Relaxed surfaces of VLi2F6 (P2/m)

Miller indices refer to the conventional cell with roughly a = 4.6 Å, b = 8.9 Å, c = 9.4 Å, beta = 97.4°. A slab's termination, or an adsorbate's site, needn't be the most stable one. Unless it was free, the lattice is the bulk crystal's, which may come from another functional.

A (101) slab (72 F, 24 Li and 12 V atoms, net moment 12 μB), relaxed in r2SCAN:
108
Lattice="8.9041 0 0 0 11.1073 0 0 0 26.6826" pbc="T T F"
F 3.038 3.53 7.45
F 5.866 3.53 7.45
F 0 0.38 7.601
F 4.452 5.685 8.1
F 1.331 5.832 8.161
F 7.573 5.832 8.161
V 4.452 3.846 8.485
Li 1.588 3.79 8.872
Li 7.316 3.79 8.872
F 4.452 2.009 9.023
F 0 8.103 8.957
F 3.058 8.252 9.016
F 5.846 8.252 9.016
F 1.397 1.956 9.115
F 7.507 1.956 9.115
V 0 0.693 9.291
V 0 6.284 9.349
Li 2.971 6.287 9.275
Li 5.933 6.287 9.275
Li 2.977 0.812 9.523
Li 5.927 0.812 9.523
F 4.452 10.427 9.546
F 1.414 10.603 9.601
F 7.49 10.603 9.601
F 0 4.428 9.734
F 3.151 4.332 9.766
F 5.754 4.332 9.766
Li 1.489 8.776 10.139
Li 7.415 8.776 10.139
V 4.452 8.718 10.175
F 1.335 6.685 10.537
F 7.569 6.685 10.537
F 4.452 6.961 10.596
F 0 1.055 11.116
F 3.076 1.062 11.373
F 5.828 1.062 11.373
F 3.085 9.084 11.39
F 5.819 9.084 11.39
F 0 9.05 11.558
F 4.452 3.172 12.145
F 1.364 3.417 12.169
F 7.54 3.417 12.169
Li 1.452 1.325 12.52
Li 7.452 1.325 12.52
V 4.452 1.413 12.599
F 3.06 5.769 12.947
F 5.844 5.769 12.947
F 0 5.647 12.972
F 1.379 10.612 13.115
F 7.525 10.612 13.115
F 4.452 10.796 13.141
V 0 3.822 13.341
Li 2.917 3.822 13.341
Li 5.987 3.822 13.341
V 0 9.376 13.341
Li 2.957 9.376 13.341
Li 5.948 9.376 13.341
F 4.452 7.955 13.542
F 1.379 8.139 13.568
F 7.525 8.139 13.568
F 3.06 1.875 13.735
F 5.844 1.875 13.735
F 0 1.997 13.71
V 4.452 6.231 14.083
Li 1.452 6.319 14.163
Li 7.452 6.319 14.163
F 1.364 4.227 14.513
F 7.54 4.227 14.513
F 4.452 4.472 14.538
F 0 9.701 15.125
F 3.076 6.582 15.309
F 5.828 6.582 15.309
F 3.085 9.668 15.293
F 5.819 9.668 15.293
F 0 6.589 15.567
F 4.452 0.683 16.087
F 1.335 0.959 16.145
F 7.569 0.959 16.145
Li 1.489 9.976 16.544
V 4.452 10.033 16.507
Li 7.415 9.976 16.544
F 0 3.216 16.949
F 3.151 3.312 16.917
F 5.754 3.312 16.917
F 1.414 8.149 17.082
F 7.49 8.149 17.082
F 4.452 8.324 17.136
Li 2.977 6.832 17.16
Li 5.927 6.832 17.16
V 0 1.36 17.334
Li 2.971 1.357 17.408
Li 5.933 1.357 17.408
V 0 6.951 17.391
F 1.397 5.688 17.568
F 7.507 5.688 17.568
F 4.452 5.635 17.659
F 3.058 10.499 17.667
F 5.846 10.499 17.667
F 0 10.648 17.725
Li 1.588 3.854 17.811
Li 7.316 3.854 17.811
V 4.452 3.798 18.197
F 1.331 1.812 18.521
F 7.573 1.812 18.521
F 4.452 1.959 18.583
F 0 7.263 19.081
F 3.038 4.114 19.233
F 5.866 4.114 19.233

A (10-1) slab (72 F, 24 Li and 12 V atoms, net moment 12 μB), relaxed in r2SCAN:
108
Lattice="8.9041 0 0 0 10.1374 0 0 0 29.4336" pbc="T T F"
F 4.452 4.402 7.282
F 3.008 2.705 8.634
F 5.896 2.705 8.634
F 0 2.59 8.697
V 4.452 3.881 8.917
Li 1.478 3.894 9.143
Li 7.426 3.894 9.143
F 1.413 7.291 9.298
F 7.491 7.291 9.298
F 0 5.125 9.351
F 3.091 5.064 9.478
F 5.813 5.064 9.478
F 1.334 0.506 9.86
F 7.57 0.506 9.86
F 4.452 0.281 10.039
V 0 6.799 10.246
V 0 1.661 10.321
Li 2.94 1.741 10.374
Li 5.964 1.741 10.374
F 4.452 3.046 10.594
Li 2.871 6.626 10.552
Li 6.033 6.626 10.552
F 1.33 2.86 10.81
F 7.574 2.86 10.81
F 0 8.428 11.162
F 3.101 8.432 11.177
F 5.803 8.432 11.177
F 1.294 6.136 11.474
F 7.61 6.136 11.474
F 4.452 6.065 11.673
V 4.452 9.624 11.667
Li 1.449 9.603 11.784
Li 7.455 9.603 11.784
F 3.052 0.667 12.043
F 5.852 0.667 12.043
F 0 0.82 11.983
F 3.059 4.258 13.001
F 5.845 4.258 13.001
F 0 4.138 13.058
Li 1.452 5.453 13.241
Li 7.452 5.453 13.241
V 4.452 5.438 13.39
F 4.452 9.019 13.375
F 1.382 8.904 13.584
F 7.522 8.904 13.584
F 3.08 6.618 13.828
F 5.824 6.618 13.828
F 0 6.729 13.929
F 1.335 2.101 14.283
F 7.569 2.101 14.283
F 4.452 1.932 14.419
V 0 3.289 14.717
Li 2.883 3.289 14.717
Li 6.021 3.289 14.717
V 0 8.358 14.717
Li 2.952 8.358 14.717
Li 5.952 8.358 14.717
F 4.452 4.646 15.015
F 1.335 4.477 15.151
F 7.569 4.477 15.151
F 0 9.986 15.505
F 3.08 10.097 15.606
F 5.824 10.097 15.606
F 1.382 7.811 15.85
F 7.522 7.811 15.85
V 4.452 1.14 16.044
F 4.452 7.696 16.058
Li 1.452 1.125 16.192
Li 7.452 1.125 16.192
F 3.059 2.32 16.433
F 5.845 2.32 16.433
F 0 2.44 16.375
F 3.052 5.911 17.39
F 5.852 5.911 17.39
F 0 5.758 17.451
Li 1.449 7.112 17.649
Li 7.455 7.112 17.649
F 4.452 0.513 17.76
V 4.452 7.091 17.767
F 1.294 0.442 17.96
F 7.61 0.442 17.96
F 0 8.287 18.271
F 3.101 8.284 18.257
F 5.803 8.284 18.257
F 1.33 3.718 18.624
F 7.574 3.718 18.624
F 4.452 3.532 18.84
Li 2.871 10.089 18.882
Li 6.033 10.089 18.882
Li 2.94 4.837 19.06
Li 5.964 4.837 19.06
V 0 4.917 19.112
V 0 9.916 19.188
F 4.452 6.297 19.394
F 1.334 6.072 19.573
F 7.57 6.072 19.573
F 3.091 1.514 19.955
F 5.813 1.514 19.955
F 0 1.453 20.083
F 1.413 9.424 20.135
F 7.491 9.424 20.135
Li 1.478 2.684 20.291
Li 7.426 2.684 20.291
V 4.452 2.697 20.517
F 0 3.988 20.737
F 3.008 3.873 20.8
F 5.896 3.873 20.8
F 4.452 2.176 22.152

A (11-1) slab (72 F, 24 Li and 12 V atoms, net moment 12 μB), relaxed in r2SCAN:
108
Lattice="10.0551 0 0 -1.6579 10.0009 0 0 0 26.3229" pbc="T T F"
F 3.837 6.333 7.321
F 4.849 8.908 7.581
F 0.723 1.044 7.715
F 8.309 5.449 7.658
F 8.057 8.661 8.08
Li 6.525 4.935 8.222
F 5.054 3.624 8.413
Li 0.862 7.884 8.45
F -0.061 3.639 8.475
V 4.217 7.494 8.546
F 2.581 8.325 8.496
Li 1.47 2.491 8.692
F 5.93 6.594 8.674
F 0.709 6.088 8.768
F 8.438 0.873 8.927
F 3.321 1.562 8.914
V -0.004 0.051 9.073
Li 6.693 0.263 9.103
V -0.832 5.069 9.19
F 0.043 9.119 9.49
F 2.652 3.831 9.638
F 7.637 4.193 9.687
V 4.242 2.882 9.813
F 4.969 8.533 9.929
F 3.573 6.396 9.982
F 8.604 6.587 10.005
Li 6.757 7.618 10.018
F 5.774 1.753 10.078
F 0.801 1.317 10.167
Li 1.865 5.552 10.404
Li 2.536 0.485 10.614
F 7.79 9.094 10.596
F 0.084 4.662 10.802
F 5.075 4.129 10.929
F 2.588 9.426 11.063
F 3.62 2.029 11.33
Li 6.886 3.375 11.265
Li -0.701 8.088 11.255
F 1.224 7.191 11.38
F 6.238 6.689 11.538
F 8.501 2.28 11.682
Li 4.421 5.925 11.69
Li 5.139 1.01 12.066
F 7.081 0.049 12.16
F 0.419 9.423 12.228
F 2.69 4.896 12.321
Li -0.495 3.814 12.376
F 7.738 4.781 12.454
V 2.01 8.452 12.493
F 3.623 7.533 12.622
F 8.646 7.194 12.775
F 6.303 2.288 12.894
F 1.152 2.818 12.852
V 7.885 1.307 13.161
V 7.056 6.308 13.161
F 9.467 0.326 13.429
F 5.466 5.422 13.548
F 2.905 9.797 13.47
F 0.434 5.082 13.701
V 2.046 4.164 13.83
F 6.374 7.834 13.869
Li 4.551 8.801 13.947
F 1.367 7.719 14.002
F 3.637 3.192 14.095
F 8.688 2.566 14.163
Li 0.576 1.605 14.257
F 7.269 0.334 14.641
Li -0.365 6.69 14.633
F 7.874 5.926 14.785
F 2.832 5.425 14.943
F 2.095 0.586 14.993
Li 4.757 4.527 15.067
Li 7.226 9.24 15.058
F 1.469 3.189 15.26
F -1.018 8.486 15.394
F 3.972 7.954 15.521
Li 3.179 2.129 15.709
F 6.322 3.521 15.727
Li 2.192 7.063 15.918
F -0.06 0.861 16.245
F 4.913 1.297 16.156
Li 7.355 4.997 16.305
F 5.507 6.028 16.318
F 0.484 6.219 16.34
F 9.143 4.082 16.393
V -0.185 9.734 16.51
F 6.475 8.422 16.636
F 1.404 8.784 16.685
F 4.013 3.496 16.833
V 4.888 7.546 17.133
Li 9.076 2.351 17.22
V 5.718 2.564 17.25
F 2.393 1.053 17.409
F 7.332 1.741 17.396
Li 4.245 0.123 17.631
F 8.182 6.021 17.649
F 3.347 6.527 17.555
F 1.475 4.29 17.827
V -0.161 5.121 17.777
F 4.117 8.976 17.848
Li 3.195 4.731 17.873
F -0.997 8.991 17.91
Li 7.587 7.681 18.101
F 6.055 3.955 18.243
F 4.991 1.57 18.608
F 9.263 3.708 18.742
F 5.803 7.166 18.665
F 0.219 6.282 19.002

A (100) slab (72 F, 24 Li and 12 V atoms, net moment 12 μB), relaxed in r2SCAN with the first 48 atoms held:
108
Lattice="8.9041 0 0 0 9.5523 0 0 0 29.075" pbc="T T F"
F 1.378 2.962 11.82
F 7.526 2.962 11.82
F 4.452 2.779 11.92
F 0 0.443 12.298
F 3.058 0.565 12.287
F 5.846 0.565 12.287
F 0 5.045 12.515
F 4.452 7.387 12.51
F 1.335 7.618 12.45
F 7.57 7.618 12.45
F 3.079 5.113 12.647
F 5.825 5.113 12.647
Li 1.482 1.51 13.066
Li 7.422 1.51 13.066
V 4.452 1.458 13.158
V 0 8.474 13.381
Li 2.905 8.474 13.381
Li 5.999 8.474 13.381
V 4.452 5.937 13.604
Li 1.482 5.886 13.696
Li 7.422 5.886 13.696
F 3.079 2.282 14.115
F 5.825 2.282 14.115
F 0 2.35 14.248
F 4.452 0.009 14.252
F 1.335 9.33 14.312
F 7.57 9.33 14.312
F 3.058 6.83 14.476
F 5.846 6.83 14.476
F 0 6.952 14.465
F 4.452 4.617 14.842
F 1.378 4.434 14.943
F 7.526 4.434 14.943
V 0 3.428 15.701
Li 2.959 3.428 15.701
Li 5.945 3.428 15.701
F 1.378 2.422 16.46
F 7.526 2.422 16.46
F 4.452 2.239 16.56
F 3.058 0.026 16.927
F 5.846 0.026 16.927
F 0 9.457 16.938
F 1.335 7.079 17.091
F 7.57 7.079 17.091
F 0 4.506 17.155
F 4.452 6.847 17.15
F 3.079 4.574 17.288
F 5.825 4.574 17.288
F 4.452 3.266 7.231
F 3.008 1.134 7.647
F 5.897 1.134 7.647
F 0 1.013 7.706
F 4.452 7.957 7.793
F 1.328 8.139 7.785
F 7.576 8.139 7.785
F 3.028 5.737 8.144
F 5.876 5.737 8.144
V 4.452 2.062 8.452
Li 1.534 1.912 8.68
Li 7.371 1.912 8.68
V 0 8.986 8.702
Li 3.022 9.023 8.668
Li 5.882 9.023 8.668
V 4.452 6.471 8.935
Li 1.614 6.547 9.318
Li 7.29 6.547 9.318
F 3.059 2.818 9.477
F 5.845 2.818 9.477
F 4.452 0.568 9.556
F 0 2.906 9.577
F 1.326 0.254 9.689
F 7.578 0.254 9.689
F 0 7.439 9.792
F 3.148 7.456 9.885
F 5.756 7.456 9.885
F 4.452 5.101 10.233
F 1.364 4.977 10.299
F 7.54 4.977 10.299
Li 3.022 4.008 11.015
Li 5.882 4.008 11.015
V 0 3.962 11.077
V 4.452 0.898 17.771
Li 1.415 1.039 17.811
Li 7.489 1.039 17.811
V 0 7.948 18.023
Li 2.894 7.945 18.017
Li 6.01 7.945 18.017
V 4.452 5.403 18.241
Li 1.458 5.377 18.28
Li 7.446 5.377 18.28
F 3.092 1.71 18.771
F 5.812 1.71 18.771
F 0 1.891 18.91
F 4.452 9.014 18.892
F 1.335 8.797 18.957
F 7.569 8.797 18.957
F 3.076 6.296 19.117
F 5.828 6.296 19.117
F 0 6.441 19.115
F 1.401 3.988 19.489
F 7.503 3.988 19.489
F 4.452 4.059 19.525
Li 2.788 2.959 20.076
Li 6.116 2.959 20.076
V 0 3.044 20.417
F 1.414 2.1 21.102
F 7.491 2.1 21.102
F 0 4.24 21.652

A (11-1) slab (72 F, 24 Li and 12 V atoms, net moment 12 μB), relaxed in r2SCAN:
108
Lattice="10.0551 0 0 -1.6579 10.0009 0 0 0 26.8308" pbc="T T F"
F 2.699 9.608 7.349
F 1.53 7.224 7.664
F 6.156 6.64 7.902
F 8.62 2.104 8.063
Li 5.26 0.846 8.386
F 7.027 -0.001 8.502
Li 4.383 6.015 8.459
F 0.468 9.513 8.579
F 2.853 4.815 8.684
F 7.85 4.873 8.745
V 2.01 8.53 8.685
F 3.693 7.609 8.936
Li -1.24 9.131 8.857
F 8.604 7.328 9.045
Li 9.401 3.796 9.075
F 1.112 2.86 9.249
F 6.252 2.232 9.26
V 7.834 1.368 9.47
V 7.063 6.308 9.452
F 9.498 0.356 9.768
F 2.884 9.773 9.791
F 0.456 5.144 9.959
F 5.485 5.433 9.951
Li 4.63 8.802 10.105
V 2.06 4.196 10.156
F 6.426 7.854 10.221
F 1.359 7.716 10.275
F 8.7 2.688 10.488
F 3.601 3.188 10.508
Li -0.316 6.803 10.735
F 7.324 0.428 10.948
Li 0.355 1.826 10.909
F 7.944 5.938 11.084
F 2.069 0.692 11.249
F 2.863 5.505 11.214
Li 4.676 4.613 11.503
Li 7.234 9.314 11.543
F -0.957 8.481 11.61
F 1.419 3.346 11.655
F 4.102 8.061 11.782
F 6.322 3.583 11.939
Li 2.273 7.258 11.954
Li 3.078 2.251 12.176
F 4.913 1.329 12.423
F -0.081 0.708 12.467
F 0.485 6.223 12.611
Li 7.35 5.1 12.678
F 5.524 6.081 12.694
V -0.138 9.757 12.712
F 1.479 8.846 12.851
F 6.509 8.455 13.051
F 4.127 3.571 13.174
F 9.02 4.124 13.173
V 5.715 2.614 13.415
V 4.886 7.615 13.415
F 2.409 1.105 13.657
F 7.302 1.658 13.657
F 3.263 6.775 13.78
F 8.293 6.384 13.98
V -0.146 5.473 14.119
F 4.247 9.149 14.137
Li 4.08 0.129 14.152
F -0.769 9.006 14.22
F 6.516 3.9 14.408
F 1.455 4.52 14.364
Li 8.351 2.977 14.654
F 5.107 1.646 14.892
Li 7.498 7.971 14.876
F 5.67 7.169 15.049
F -0.045 1.883 15.176
F 0.673 6.748 15.22
Li 6.754 0.616 15.328
Li 2.537 5.916 15.287
F -0.695 4.537 15.582
F 6.908 9.724 15.616
F 1.828 9.292 15.747
Li 1.019 3.402 15.922
F 4.105 4.8 15.883
Li 0.032 8.427 16.096
F 7.828 2.041 16.323
F 2.729 2.541 16.343
F 3.345 7.375 16.61
F 8.412 7.513 16.556
V 9.369 1.032 16.675
Li 5.141 6.428 16.726
F 0.918 0.085 16.872
F 4.286 9.796 16.88
F 6.888 5.456 17.04
F 1.931 4.873 17.063
V 3.595 3.861 17.36
V 2.709 8.922 17.379
F 0.262 2.368 17.582
F 5.177 2.997 17.571
Li 2.028 1.432 17.755
F 1.168 7.901 17.786
F 6.078 7.62 17.895
Li 0.956 6.098 17.974
F 3.58 0.355 18.086
F 8.576 0.413 18.147
V 7.761 6.699 18.146
F 4.402 5.229 18.329
F -0.751 5.716 18.252
Li 6.17 4.382 18.444
Li 5.389 9.214 18.372
F 2.809 3.125 18.767
F 3.615 8.589 18.928
F 8.241 8.006 19.167
F 7.072 5.622 19.481

A (001) slab (48 F, 16 Li and 8 V atoms, net moment 8 μB), relaxed in r2SCAN with the first 42 atoms held:
72
Lattice="4.6714 0 0 0 8.9041 0 0 0 33.6936" pbc="T T F"
F 4.395 1.335 11.9
F 4.395 7.57 11.9
F 4.308 4.452 12.123
F 2.317 0 12.329
F 2.292 3.058 12.449
F 2.292 5.846 12.449
V 3.054 4.452 13.437
Li 2.957 1.482 13.477
Li 2.957 7.422 13.477
F 4.034 0 14.449
F 3.91 3.079 14.366
F 3.91 5.825 14.366
F 1.672 4.452 14.605
F 1.551 1.378 14.776
F 1.551 7.526 14.776
V 0.682 0 15.687
Li 0.682 2.959 15.687
Li 0.682 5.945 15.687
F 4.483 1.378 16.598
F 4.483 7.526 16.598
F 4.362 4.452 16.768
F 2.001 0 16.925
F 2.125 3.079 17.008
F 2.125 5.825 17.008
Li 3.078 1.482 17.896
V 2.98 4.452 17.937
Li 3.078 7.422 17.896
F 3.743 3.058 18.925
F 3.743 5.846 18.925
F 3.718 0 19.044
F 1.726 4.452 19.251
F 1.64 1.335 19.474
F 1.64 7.57 19.474
V 2.466 0 20.431
Li 2.466 2.905 20.431
Li 2.466 5.999 20.431
F 3.292 1.335 21.389
F 3.292 7.57 21.389
F 3.206 4.452 21.612
F 1.214 0 21.818
F 1.189 3.058 21.938
F 1.189 5.846 21.938
F 3.54 3.044 7.552
F 1.096 4.452 7.552
F 3.54 5.86 7.552
V 4.316 4.452 8.462
Li 4.156 1.667 8.65
Li 4.156 7.237 8.65
F 0.063 0 9.424
F 0.263 3.031 9.606
F 0.263 5.873 9.606
F 2.934 4.452 9.748
F 2.724 1.325 9.993
F 2.724 7.579 9.993
Li 3.505 3 10.914
Li 3.505 5.904 10.914
V 3.576 0 10.962
V 1.889 4.452 22.904
Li 2.023 1.379 23.032
Li 2.023 7.525 23.032
F 3.083 0 23.916
F 2.769 3.165 23.903
F 2.769 5.739 23.903
F 0.59 1.382 24.202
F 0.506 4.452 24.222
F 0.59 7.522 24.202
Li 4.311 2.805 24.861
Li 4.311 6.099 24.861
V 4.43 0 25.251
F 3.584 1.437 26.02
F 3.584 7.467 26.02
F 1.051 0 26.378

A (101) slab (120 F, 40 Li and 20 V atoms, net moment 20 μB), relaxed in r2SCAN with the first 66 atoms held:
180
Lattice="8.9041 0 0 0 11.1073 0 0 0 34.6638" pbc="T T F"
F 3.058 1.871 13.649
F 5.846 1.871 13.649
F 4.452 7.937 13.625
F 1.378 8.145 13.61
F 7.526 8.145 13.61
F 0 1.987 13.69
Li 1.482 6.305 14.136
Li 7.422 6.305 14.136
V 4.452 6.22 14.199
F 1.335 4.211 14.545
F 7.57 4.211 14.545
F 4.452 4.446 14.587
F 0 9.748 15.112
F 3.079 9.754 15.261
F 5.825 9.754 15.261
F 3.079 6.569 15.412
F 5.825 6.569 15.412
F 0 6.575 15.561
F 4.452 0.77 16.086
F 1.335 1.005 16.129
F 7.57 1.005 16.129
Li 1.482 10.018 16.537
Li 7.422 10.018 16.537
V 4.452 10.103 16.475
F 0 3.229 16.983
F 3.058 3.344 17.024
F 5.846 3.344 17.024
F 4.452 8.386 17.048
F 1.378 8.178 17.063
F 7.526 8.178 17.063
V 0 1.394 17.332
Li 2.905 1.394 17.332
Li 5.999 1.394 17.332
V 0 6.947 17.332
Li 2.959 6.947 17.332
Li 5.945 6.947 17.332
F 4.452 5.508 17.616
F 1.378 5.717 17.601
F 7.526 5.717 17.601
F 3.058 10.55 17.64
F 5.846 10.55 17.64
F 0 10.665 17.68
Li 1.482 3.877 18.127
Li 7.422 3.877 18.127
V 4.452 3.792 18.189
F 1.335 1.782 18.535
F 7.57 1.782 18.535
F 4.452 2.018 18.577
F 0 7.319 19.103
F 3.079 7.325 19.252
F 5.825 7.325 19.252
F 3.079 4.141 19.403
F 5.825 4.141 19.403
F 0 4.147 19.552
F 4.452 9.448 20.077
F 1.335 9.684 20.119
F 7.57 9.684 20.119
Li 1.482 7.589 20.527
Li 7.422 7.589 20.527
V 4.452 7.674 20.465
F 0 0.801 20.974
F 3.058 0.916 21.015
F 5.846 0.916 21.015
F 4.452 5.958 21.039
F 1.378 5.749 21.053
F 7.526 5.749 21.053
F 3.038 3.495 7.386
F 5.866 3.495 7.386
F 0 0.269 7.577
F 4.452 5.639 8.073
F 1.331 5.791 8.132
F 7.573 5.791 8.132
V 4.452 3.793 8.428
Li 1.588 3.73 8.806
Li 7.316 3.73 8.806
F 4.452 1.947 8.936
F 1.396 1.892 9.037
F 7.508 1.892 9.037
F 0 8.048 8.962
F 3.056 8.196 9.018
F 5.848 8.196 9.018
V 0 0.633 9.257
V 0 6.222 9.326
Li 2.97 6.228 9.255
Li 5.934 6.228 9.255
Li 2.975 0.756 9.459
Li 5.929 0.756 9.459
F 4.452 10.363 9.545
F 1.412 10.549 9.599
F 7.492 10.549 9.599
F 3.149 4.261 9.714
F 5.755 4.261 9.714
F 0 4.358 9.674
Li 1.487 8.719 10.141
Li 7.417 8.719 10.141
V 4.452 8.655 10.179
F 1.334 6.605 10.522
F 7.57 6.605 10.522
F 4.452 6.896 10.59
F 0 1.05 11.07
F 3.074 1.072 11.294
F 5.83 1.072 11.294
F 3.087 9.018 11.396
F 5.817 9.018 11.396
F 0 8.986 11.566
F 4.452 3.193 12.103
F 1.332 3.435 12.133
F 7.572 3.435 12.133
Li 1.448 1.329 12.482
Li 7.456 1.329 12.482
V 4.452 1.423 12.51
F 0 5.655 12.991
F 3.057 5.775 13.033
F 5.847 5.775 13.033
F 1.376 10.604 13.065
F 7.528 10.604 13.065
F 4.452 10.807 13.063
V 0 3.819 13.346
Li 2.905 3.826 13.326
Li 5.999 3.826 13.326
V 0 9.376 13.339
Li 2.959 9.376 13.335
Li 5.945 9.376 13.335
V 0 4.518 21.325
Li 2.959 4.518 21.329
Li 5.945 4.518 21.329
V 0 10.075 21.318
Li 2.905 10.068 21.338
Li 5.999 10.068 21.338
F 4.452 3.088 21.601
F 1.376 3.29 21.599
F 7.528 3.29 21.599
F 3.057 8.12 21.63
F 5.847 8.12 21.63
F 0 8.239 21.673
V 4.452 1.364 22.154
Li 1.448 1.458 22.182
Li 7.456 1.458 22.182
F 1.332 10.459 22.531
F 7.572 10.459 22.531
F 4.452 10.701 22.56
F 0 4.908 23.097
F 3.087 4.876 23.267
F 5.817 4.876 23.267
F 3.074 1.715 23.37
F 5.83 1.715 23.37
F 0 1.737 23.594
F 4.452 6.998 24.074
F 1.334 7.29 24.142
F 7.57 7.29 24.142
Li 1.487 5.176 24.523
V 4.452 5.239 24.485
Li 7.417 5.176 24.523
F 0 9.536 24.989
F 3.149 9.634 24.95
F 5.755 9.634 24.95
F 1.412 3.345 25.065
F 7.492 3.345 25.065
F 4.452 3.531 25.119
Li 2.975 2.031 25.205
Li 5.929 2.031 25.205
V 0 7.673 25.338
V 0 2.154 25.406
Li 2.97 7.667 25.408
Li 5.934 7.667 25.408
F 1.396 0.895 25.627
F 7.508 0.895 25.627
F 3.056 5.699 25.646
F 5.848 5.699 25.646
F 4.452 0.84 25.727
F 0 5.846 25.702
Li 1.588 10.165 25.858
Li 7.316 10.165 25.858
V 4.452 10.101 26.236
F 1.331 8.104 26.532
F 7.573 8.104 26.532
F 4.452 8.255 26.591
F 0 2.518 27.087
F 3.038 10.4 27.278
F 5.866 10.4 27.278
